Relaxed surfaces of Pb2Sb2Te5 (P-3m1)

Miller indices refer to the conventional cell with roughly a = 4.4 Å, c = 17.8 Å. A slab's termination, or an adsorbate's site, needn't be the most stable one. Unless it was free, the lattice is the bulk crystal's, which may come from another functional.

A (0001) slab (Pb2Sb2Te5), relaxed in r2SCAN+rVV10:
9
Lattice="4.4112 0 0 -2.2056 3.8202 0 0 0 29.3615" pbc="T T F"
Te 2.206 1.273 7.222
Sb 0 0 8.817
Te 0 2.547 10.771
Pb 2.206 1.273 12.703
Te 0 0 14.681
Pb 0 2.547 16.659
Te 2.206 1.273 18.591
Sb 0 0 20.544
Te 0 2.547 22.14
